Relaxed point defects in InGa3Te4 (Pm)

Each is one defect in a periodic cell, named by the atoms that it adds and removes. Nearby atoms may have rearranged, and its site needn't be the most stable one. Unless it was free, the lattice is the bulk crystal's, which may come from another functional.

Te in place of one In atom (Ga27In8Te37, charge -5), loosely relaxed in r2SCAN+rVV10:
72
Lattice="2.6672 0 -10.3538 0 -12.4029 0 -17.8101 0 0.006" pbc="T T T"
Ga -0.687 -10.942 -9.84
Ga -0.163 -2.029 -9.605
In -8.83 -12.374 -9.545
In -8.868 -8.274 -9.538
Ga -0.02 -6.202 -9.49
In -8.843 -4.164 -9.525
Te 1.41 -4.099 -8.668
Te 1.241 -12.375 -8.61
Te 1.276 -8.292 -8.608
Te -12.621 -2.076 -8.621
Te -7.188 -10.317 -8.504
Te -7.2 -6.219 -8.486
Te -7.246 -2.066 -8.493
Te -12.751 -10.308 -8.381
Te -3.847 -8.18 -8.36
Te -12.766 -6.201 -8.444
Te -3.863 -4.054 -8.411
Ga -2.15 -6.1 -8.322
Ga -11.043 -12.363 -8.221
Ga -11.066 -8.25 -8.17
Ga -11.041 -4.174 -8.196
Ga -2.208 -1.931 -8.234
Ga -2.247 -10.304 -8.081
Te -3.921 -12.358 -8.001
Ga 0.422 -4.041 -6.169
Ga -8.353 -10.319 -6.055
Ga 0.354 -8.205 -6.149
Ga 0.364 -12.307 -6.035
Ga -8.335 -6.195 -6.021
Ga -8.398 -2.091 -6.049
Te -1.282 -6.107 -5.778
Te -10.089 -12.381 -5.737
Te -10.091 -8.259 -5.705
Te -10.097 -4.187 -5.709
Te -1.333 -2.073 -5.734
Te -1.356 -10.208 -5.614
Te -13.075 -2.181 -4.978
Te -5.15 -0.002 -4.723
Te -4.988 -8.314 -4.58
Te -13.779 -6.177 -4.605
Te -4.984 -4.096 -4.612
Te -13.974 -10.613 -4.527
In -15.492 -3.713 -4.403
In -15.624 -8.317 -4.313
Ga -6.793 -10.319 -4.184
Ga -6.646 -6.209 -4.244
Ga -6.784 -2.088 -4.235
In -15.806 -0.688 -4.107
Ga -3.68 -0.038 -2.519
Ga -13.007 -2.041 -2.349
Ga -13.104 -10.366 -2.065
Ga -4.079 -8.369 -2.054
Ga -13.068 -6.198 -2.07
Ga -4.055 -4.035 -2.091
Te -8.172 -2.096 -2.054
Te -11.321 -12.365 -1.978
Te -8.149 -10.27 -1.976
Te -11.387 -8.27 -1.992
Te -2.223 -10.263 -1.869
Te -11.34 -4.171 -1.945
Te -2.137 -2.177 -1.918
Te -7.741 -6.168 -1.816
Te -2.496 -6.206 -1.813
Te -16.569 -4.147 -1.682
Te -16.609 -8.234 -1.58
Te -16.759 -12.327 -1.336
Ga -15.1 -1.995 -1.007
In -6.338 -3.814 -0.868
In -6.361 -8.483 -0.823
Ga -15.108 -6.174 -0.764
Ga -15.152 -10.325 -0.713
Te -5.294 -0.088 -0.616

Te in place of one Ga atom (Ga26In9Te37, charge +3), relaxed in r2SCAN+rVV10:
72
Lattice="2.6672 0 -10.3538 0 -12.4029 0 -17.8101 0 0.006" pbc="T T T"
In -8.685 -4.132 -9.665
In -8.819 -12.381 -9.626
In -8.819 -8.278 -9.615
Ga 0.182 -10.332 -9.473
Ga -0.214 -6.185 -9.49
Ga -0.222 -2.057 -9.485
Te -12.619 -6.157 -8.552
Te 1.219 -4.121 -8.55
Te -12.636 -10.341 -8.523
Te -7.253 -10.333 -8.468
Te 1.355 -8.184 -8.521
Te -7.081 -6.262 -8.534
Te -12.611 -2.124 -8.545
Te -7.083 -2.001 -8.547
Te 1.359 -0.072 -8.514
Te -4.316 -7.992 -8.354
Te -3.975 -4.128 -8.367
Te -4.316 -0.255 -8.339
Te -2.331 -10.328 -8.232
Ga -11.003 -8.245 -8.231
Ga -2.317 -6.176 -8.231
Ga -10.913 -4.142 -8.228
Ga -2.321 -2.074 -8.221
Ga -10.997 -0.035 -8.24
Ga -8.26 -6.252 -6.07
Ga -8.257 -2.028 -6.077
Ga -8.403 -10.346 -6.045
Ga 0.349 -8.158 -6.024
Ga 0.22 -4.14 -6.049
Ga 0.351 -0.112 -6.024
Te -9.922 -4.139 -5.783
Te -10.06 -0.048 -5.753
Te -1.256 -10.342 -5.664
Te -10.057 -8.236 -5.746
Te -1.473 -6.227 -5.705
Te -1.465 -2.051 -5.697
Te -13.679 -10.337 -4.728
Te -13.676 -6.183 -4.74
Te -13.687 -2.088 -4.742
Te -4.895 -4.141 -4.598
Te -4.941 -12.361 -4.518
Te -4.941 -8.325 -4.522
Ga -6.732 -10.345 -4.265
In -15.533 -8.259 -4.279
Ga -6.592 -6.216 -4.311
In -15.618 -4.142 -4.346
Ga -6.593 -2.068 -4.314
In -15.539 -0.008 -4.269
Ga -12.955 -10.33 -2.16
Ga -12.95 -6.191 -2.179
Ga -12.962 -2.054 -2.179
Te -11.226 -4.123 -2.091
Ga -4.067 -4.133 -2.071
Te -11.248 0.001 -2.059
Te -11.253 -8.257 -2.047
Ga -4.121 -8.248 -1.995
Te -7.94 -6.172 -1.984
Te -7.941 -2.107 -1.986
Ga -4.126 -0.017 -1.993
Te -7.99 -10.343 -1.873
Te -2.451 -10.336 -1.742
Te -2.419 -6.216 -1.747
Te -2.423 -2.048 -1.739
Te -16.536 -8.267 -1.61
Te -16.574 -4.136 -1.642
Te -16.545 -0.003 -1.603
Ga -15.015 -6.176 -0.866
Ga -15.02 -2.095 -0.859
Ga -15.005 -10.339 -0.829
In -6.436 -8.239 -0.815
In -6.338 -4.138 -0.831
In -6.437 -0.044 -0.808

Te in place of one Ga atom (Ga26In9Te37, charge -5), loosely relaxed in r2SCAN+rVV10:
72
Lattice="2.6672 0 -10.3538 0 -12.4029 0 -17.8101 0 0.006" pbc="T T T"
Te -6.801 -10.422 -10.193
In -8.754 -12.324 -9.539
Ga -0.198 -10.359 -9.465
Ga -0.165 -6.217 -9.478
Ga -0.096 -2.148 -9.527
In -8.724 -8.531 -9.419
In -8.823 -4.192 -9.403
Te -12.654 -2.117 -8.572
Te 1.3 -0.029 -8.553
Te -12.752 -10.412 -8.526
Te -3.949 -8.335 -8.459
Te 1.279 -8.283 -8.516
Te -12.604 -6.302 -8.532
Te 1.355 -4.217 -8.511
Te -3.923 -4.142 -8.351
Te -7.233 -2.047 -8.421
Te -7.303 -6.341 -8.262
Ga -2.304 -6.26 -8.312
Ga -2.215 -2.065 -8.295
Ga -2.292 -10.415 -8.189
Ga -10.962 -8.441 -8.077
Te -3.922 -0.106 -8.078
Ga -10.971 -0.007 -8.125
Ga -11 -4.189 -8.03
Te -7.116 -10.836 -6.795
Ga 0.247 -4.213 -6.082
Ga 0.273 -0.04 -6.074
Ga 0.263 -8.252 -6.043
Ga -7.992 -0.845 -6.043
Ga -8.67 -6.375 -5.881
Te -1.471 -6.223 -5.76
Te -1.358 -10.344 -5.659
Te -1.372 -2.131 -5.734
Te -10.356 -8.376 -5.602
Te -10.081 -4.173 -5.595
Te -10.527 -0.288 -5.611
Te -13.755 -10.373 -4.684
Te -4.691 -8.077 -4.676
Te -13.724 -6.204 -4.721
Te -13.841 -2.203 -4.743
Te -5.15 -4.049 -4.568
Ga -6.127 -10.329 -4.516
In -15.61 -8.261 -4.315
Ga -6.801 -6.282 -4.255
In -15.723 -4.256 -4.291
In -15.629 -0.06 -4.325
Ga -6.609 -1.751 -4.213
Te -4.522 -0.042 -4.207
Te -8.114 -9.961 -2.991
Ga -13.018 -6.177 -2.152
Ga -13.069 -2.209 -2.19
Ga -13.004 -10.365 -2.115
Ga -4.095 -8.367 -2.09
Ga -4.095 -4.069 -2.081
Te -11.468 -0.143 -2.051
Te -11.42 -8.221 -1.944
Te -11.26 -4.164 -1.922
Te -2.5 -6.227 -1.757
Te -2.176 -2.235 -1.755
Te -7.802 -1.707 -1.786
Te -2.295 -10.333 -1.674
Te -7.779 -6.189 -1.742
Te -16.555 -8.295 -1.614
Te -16.679 -4.246 -1.597
Te -16.578 -0.067 -1.627
Ga -4.019 -0.143 -1.559
In -6.414 -8.797 -0.994
Ga -15.058 -10.39 -0.798
Ga -15.032 -6.204 -0.807
In -6.357 -3.946 -0.819
Ga -15.097 -2.2 -0.849
In -6.413 -11.748 -0.578

Te in place of one Ga atom (Ga26In9Te37, charge +2, atomic moments summing to 0.6 μB), relaxed in r2SCAN+rVV10:
72
Lattice="2.6672 0 -10.3538 0 -12.4029 0 -17.8101 0 0.006" pbc="T T T"
In -8.836 -12.375 -9.61
In -8.827 -8.286 -9.61
In -8.801 -4.123 -9.639
Ga -0.168 -6.186 -9.498
Ga -0.157 -2.07 -9.496
Ga 0.104 -10.34 -9.44
Te 1.278 -4.134 -8.55
Te -12.686 -10.332 -8.509
Te -7.222 -10.334 -8.489
Te 1.363 -8.205 -8.522
Te -12.661 -6.179 -8.529
Te -7.187 -6.212 -8.549
Te -12.673 -2.085 -8.523
Te -7.182 -2.039 -8.546
Te 1.385 -0.056 -8.528
Te -4.261 -7.935 -8.401
Te -3.95 -4.123 -8.377
Te -4.249 -0.312 -8.386
Ga -2.272 -6.16 -8.255
Ga -2.261 -2.095 -8.25
Ga -11.016 -8.26 -8.24
Ga -10.992 -4.126 -8.218
Ga -11.024 -0.008 -8.237
Te -2.35 -10.341 -8.127
Ga -8.375 -10.334 -6.063
Ga -8.316 -6.228 -6.093
Ga 0.25 -4.143 -6.058
Ga -8.315 -2.037 -6.087
Ga 0.383 -8.144 -6.027
Ga 0.402 -0.143 -6.035
Te -10.067 -8.253 -5.752
Te -9.995 -4.134 -5.764
Te -10.068 -0.011 -5.752
Te -1.446 -6.22 -5.718
Te -1.433 -2.059 -5.716
Te -1.145 -10.356 -5.591
Te -13.683 -10.339 -4.708
Te -13.668 -6.18 -4.709
Te -13.67 -2.102 -4.709
Te -4.934 -12.374 -4.551
Te -4.936 -8.301 -4.553
Te -4.899 -4.136 -4.61
Ga -6.701 -10.339 -4.281
In -15.528 -8.249 -4.264
Ga -6.618 -6.201 -4.348
In -15.614 -4.143 -4.325
Ga -6.615 -2.069 -4.345
In -15.523 -0.027 -4.258
Ga -12.957 -10.333 -2.142
Ga -12.955 -6.199 -2.148
Te -11.244 -4.133 -2.059
Ga -4.069 -4.132 -2.077
Ga -12.958 -2.068 -2.145
Te -11.255 -8.265 -2.045
Ga -4.111 -8.236 -2.023
Te -7.938 -6.176 -2.003
Te -7.939 -2.099 -2.001
Te -11.257 0.001 -2.047
Ga -4.108 -0.032 -2.022
Te -7.967 -10.34 -1.894
Te -2.399 -6.205 -1.765
Te -2.394 -2.061 -1.764
Te -2.461 -10.335 -1.724
Te -16.539 -8.269 -1.605
Te -16.573 -4.138 -1.627
Te -16.542 -0.005 -1.605
Ga -15.008 -10.34 -0.807
In -6.414 -8.231 -0.834
Ga -15.02 -6.181 -0.836
In -6.345 -4.138 -0.842
Ga -15.022 -2.093 -0.83
In -6.412 -0.046 -0.835

Te in place of one Ga atom (Ga26In9Te37, charge -4, atomic moments summing to 0.6 μB), loosely relaxed in r2SCAN+rVV10:
72
Lattice="2.6672 0 -10.3538 0 -12.4029 0 -17.8101 0 0.006" pbc="T T T"
Te -6.758 -10.411 -10.151
In -8.757 -12.309 -9.555
Ga -0.155 -10.35 -9.46
Ga -0.161 -6.212 -9.472
In -8.723 -8.531 -9.404
In -8.821 -4.174 -9.405
Ga -0.109 -2.147 -9.45
Te -12.653 -2.115 -8.561
Te -12.746 -10.402 -8.513
Te -3.947 -8.344 -8.451
Te 1.302 -8.272 -8.528
Te -12.58 -6.307 -8.508
Te 1.36 -4.203 -8.518
Te 1.309 -0.035 -8.53
Te -7.224 -2.025 -8.435
Te -7.309 -6.331 -8.261
Ga -2.291 -6.266 -8.287
Te -3.938 -4.161 -8.328
Ga -2.26 -10.409 -8.215
Ga -2.225 -2.096 -8.236
Te -3.902 -0.086 -8.184
Ga -10.977 -0.003 -8.128
Ga -10.946 -8.452 -8.024
Ga -10.993 -4.175 -8.025
Te -7.209 -10.807 -6.777
Ga 0.272 -4.213 -6.067
Ga -8.023 -0.855 -6.063
Ga 0.288 -8.261 -6.043
Ga 0.278 -0.038 -6.044
Ga -8.691 -6.346 -5.896
Te -1.445 -6.23 -5.751
Te -1.365 -10.338 -5.682
Te -1.365 -2.141 -5.697
Te -10.064 -4.136 -5.59
Te -10.545 -0.287 -5.608
Te -10.359 -8.346 -5.527
Te -13.745 -10.376 -4.677
Te -4.706 -8.088 -4.681
Te -13.706 -6.199 -4.708
Te -13.827 -2.2 -4.723
Ga -6.068 -10.373 -4.567
Te -5.133 -4.068 -4.575
Te -4.482 -0.097 -4.383
In -15.591 -8.26 -4.305
Ga -6.798 -6.264 -4.303
In -15.699 -4.254 -4.27
Ga -6.624 -1.796 -4.261
In -15.618 -0.062 -4.298
Te -7.955 -10.168 -2.853
Ga -13.057 -2.194 -2.171
Ga -13.002 -10.366 -2.109
Ga -4.079 -8.329 -2.102
Ga -13.021 -6.184 -2.137
Ga -4.141 -4.092 -2.072
Te -11.445 -0.13 -2.054
Te -11.412 -8.231 -1.923
Te -11.27 -4.17 -1.92
Te -7.866 -6.223 -1.792
Te -2.48 -6.198 -1.754
Te -7.833 -1.836 -1.834
Ga -4.091 -0.003 -1.77
Te -2.312 -10.322 -1.701
Te -2.35 -2.134 -1.702
Te -16.557 -8.295 -1.609
Te -16.685 -4.219 -1.585
Te -16.58 -0.064 -1.607
In -6.414 -8.603 -0.976
Ga -15.055 -10.386 -0.789
Ga -15.045 -6.205 -0.792
In -6.386 -4.036 -0.793
Ga -15.088 -2.188 -0.833
In -6.501 -11.862 -0.715

Ga in place of one Te atom (Ga55In18Te71, charge -1), relaxed in r2SCAN+rVV10:
144
Lattice="2.6672 12.4029 -10.3538 2.6672 -12.4029 -10.3538 -17.8101 0 0.006" pbc="T T T"
In -6.182 -0.003 -19.879
Te 4.028 0.015 -18.951
Te -4.552 2.066 -18.852
Te -10.074 -2.064 -18.826
Te -4.57 -2.072 -18.816
Te -1.206 -0.008 -18.764
Te -10.068 2.075 -18.822
Ga 0.498 -2.073 -18.678
Ga -8.397 0.004 -18.555
Ga 0.477 2.067 -18.644
Ga 3.001 -4.128 -16.482
Ga 2.976 0.009 -16.477
Ga 2.971 4.128 -16.472
Ga -5.74 -2.087 -16.393
Ga -5.69 2.069 -16.411
Te -7.459 -4.145 -16.074
Te 1.314 -2.068 -16.146
Te -7.417 0.008 -16.071
Te 1.289 2.067 -16.108
Te -7.412 4.136 -16.077
Te -2.299 -0.056 -15.069
Te -2.3 4.191 -15.07
Te -11.013 -6.197 -14.977
Te -2.29 -4.149 -14.973
Te -11.03 -2.053 -14.981
Te -11.041 2.074 -14.977
Te -11.04 6.197 -14.976
Ga -4.011 -6.203 -14.672
In -12.935 -4.134 -14.677
Ga -4.016 -2.087 -14.674
In -12.956 0.005 -14.676
Ga -3.951 2.066 -14.695
In -12.963 4.137 -14.67
Ga -4.01 6.231 -14.682
Ga -1.084 0.023 -12.684
Ga -1.063 4.113 -12.697
Ga -1.369 -8.277 -12.492
Ga -1.357 -4.164 -12.466
Ga -1.345 8.31 -12.471
Ga -10.304 -6.194 -12.423
Ga -10.328 -2.049 -12.423
Ga -10.335 2.071 -12.417
Ga -10.337 6.189 -12.417
Te -8.606 -8.266 -12.322
Te -5.216 -6.196 -12.272
Te -8.612 -4.112 -12.312
Te -5.16 -2.014 -12.262
Te -8.619 0.014 -12.31
Te -5.057 2.076 -12.278
Te -8.621 4.13 -12.31
Te -5.147 6.155 -12.269
Te -8.621 8.249 -12.306
Te 0.315 -6.234 -12.188
Te 0.373 -2.162 -12.192
Te 0.382 6.306 -12.199
Te -13.896 -4.146 -11.968
Te -13.948 0.016 -11.976
Ga -0.014 2.065 -12.028
Te -13.953 4.123 -11.97
Te -13.909 8.286 -11.961
Te -13.894 -8.268 -11.942
In -3.338 0.004 -11.311
In -3.317 4.138 -11.323
In -3.604 -8.262 -11.204
In -3.61 -4.114 -11.206
In -3.599 8.258 -11.214
Ga -12.386 -10.335 -11.12
Ga -12.378 -6.201 -11.129
Ga -12.417 -2.055 -11.145
Ga -12.421 2.071 -11.138
Ga -12.426 6.197 -11.138
Ga -12.388 10.338 -11.124
Ga 0.115 2.071 -9.612
Ga -0.025 6.193 -9.555
Ga -0.063 10.343 -9.555
Ga -0.097 -10.334 -9.544
In -8.84 -8.264 -9.531
Ga -0.085 -6.207 -9.547
In -8.838 -4.114 -9.519
Ga -0.033 -2.06 -9.547
In -8.846 0.013 -9.515
In -8.85 4.135 -9.516
In -8.85 8.261 -9.512
Te 1.352 -8.276 -8.595
Te 1.38 -4.159 -8.593
Te 1.391 8.294 -8.6
Te -12.731 -6.196 -8.48
Te -7.229 -6.191 -8.474
Te -12.75 -2.062 -8.491
Te -7.22 -2.05 -8.459
Te -3.761 0.042 -8.49
Te 1.421 -0.032 -8.522
Te -12.754 2.072 -8.484
Te -7.221 2.074 -8.463
Te -3.76 4.102 -8.503
Te 1.43 4.17 -8.529
Te -12.76 6.203 -8.485
Te -7.227 6.198 -8.458
Te -3.879 -8.264 -8.409
Te -3.854 -4.114 -8.402
Te -3.843 8.255 -8.412
Ga -2.185 -6.192 -8.307
Ga -2.141 -2.047 -8.32
Ga -1.991 2.073 -8.334
Ga -2.135 6.186 -8.332
Ga -11.055 -8.262 -8.206
Ga -11.064 -4.122 -8.212
Ga -11.073 0.005 -8.205
Ga -11.076 4.14 -8.206
Ga -11.076 8.265 -8.206
Ga -8.397 -6.176 -6.052
Ga 0.325 -4.138 -6.122
Ga 0.323 -0.003 -6.081
Ga -8.397 2.073 -6.051
Ga 0.332 4.152 -6.091
Ga -8.399 -2.06 -6.048
Ga -8.402 6.201 -6.046
Te -1.362 -6.199 -5.781
Te -1.357 -2.077 -5.777
Te -1.352 6.219 -5.788
Te -10.119 -4.119 -5.725
Te -10.109 0.009 -5.718
Te -1.329 2.078 -5.74
Te -10.114 4.134 -5.718
Te -4.951 -4.107 -4.623
Te -13.693 -2.068 -4.618
Te -4.96 0.007 -4.643
Te -13.701 2.069 -4.618
Te -4.961 4.134 -4.642
In -15.616 -4.13 -4.314
Ga -6.677 -2.059 -4.318
In -15.613 -0.003 -4.29
Ga -6.673 2.07 -4.324
In -15.608 4.147 -4.296
Ga -12.981 -2.074 -2.065
Ga -4.032 0.01 -2.139
Ga -12.983 2.07 -2.067
Te -11.283 -0.003 -1.964
Te -7.881 -2.067 -1.916
Te -7.877 2.07 -1.924
Te -2.337 -2.027 -1.843
Te -2.355 2.069 -1.828
Te -16.568 0.005 -1.584
In -6.268 0.001 -0.851
